Relaxed structures: Fm-3m Al(111) on P63/mmc Pt2B(0001)

13 cells of Al(111) on 12 of Pt2B(0001), with [13-4] along [1-100]; the film is strained by −0.1% and −0.1% in the plane and +0.2% along its normal. The learned potential PET-MAD placed the film on the substrate, for up to three pairs of terminations. DFT then relaxed up to 6 Å on each side of the interface, with the rest of the substrate held and the rest of the film rigid, and the same atoms of each slab alone.

The strained slab of Fm-3m Al(111) alone (Al78), relaxed in r2SCAN+rVV10:
78
Lattice="0 10.1265 0 -8.7698 -5.0633 0 0 0 25.6" pbc="T T F"
Al -7.469 -3.349 7.049
Al -5.445 -1.402 7.049
Al -8.144 -0.622 7.049
Al -0.723 -0.233 7.05
Al -3.421 0.546 7.049
Al -6.12 1.325 7.05
Al -1.397 2.493 7.049
Al -4.096 3.272 7.049
Al -6.794 4.051 7.049
Al -2.072 5.22 7.049
Al -4.771 5.998 7.049
Al -0.048 7.167 7.049
Al -2.747 7.946 7.049
Al -7.009 -1.797 9.376
Al -2.287 -0.629 9.376
Al -4.985 0.15 9.376
Al -7.684 0.929 9.376
Al -0.263 1.318 9.376
Al -2.961 2.097 9.376
Al -5.66 2.876 9.376
Al -8.358 3.655 9.376
Al -0.938 4.045 9.376
Al -3.636 4.824 9.376
Al -6.334 5.603 9.376
Al -1.612 6.771 9.376
Al -4.311 7.55 9.376
Al -5.887 -2.958 11.648
Al -8.585 -2.179 11.648
Al -3.863 -1.011 11.648
Al -6.561 -0.232 11.648
Al -1.839 0.937 11.648
Al -4.538 1.716 11.648
Al -7.236 2.495 11.648
Al -2.514 3.663 11.648
Al -5.212 4.442 11.648
Al -7.911 5.221 11.648
Al -0.49 5.611 11.648
Al -3.188 6.39 11.648
Al -1.165 8.337 11.648
Al -7.461 -3.348 13.951
Al -5.437 -1.4 13.951
Al -8.136 -0.621 13.951
Al -0.715 -0.232 13.951
Al -3.413 0.547 13.951
Al -6.112 1.326 13.951
Al -1.389 2.495 13.951
Al -4.088 3.274 13.951
Al -6.786 4.053 13.951
Al -2.064 5.221 13.951
Al -4.763 6 13.951
Al -0.04 7.168 13.951
Al -2.739 7.947 13.951
Al -7.01 -1.792 16.249
Al -2.288 -0.624 16.249
Al -4.986 0.155 16.249
Al -7.684 0.934 16.249
Al -0.264 1.323 16.249
Al -2.962 2.102 16.249
Al -5.661 2.881 16.249
Al -8.359 3.66 16.249
Al -0.939 4.05 16.249
Al -3.637 4.829 16.249
Al -6.335 5.608 16.249
Al -1.613 6.776 16.249
Al -4.311 7.555 16.249
Al -5.891 -2.962 18.569
Al -8.589 -2.183 18.569
Al -3.867 -1.014 18.569
Al -6.565 -0.235 18.569
Al -1.843 0.933 18.569
Al -4.542 1.712 18.569
Al -7.24 2.491 18.569
Al -2.518 3.659 18.569
Al -5.216 4.439 18.569
Al -7.915 5.217 18.569
Al -0.494 5.607 18.569
Al -3.192 6.386 18.569
Al -1.169 8.333 18.569
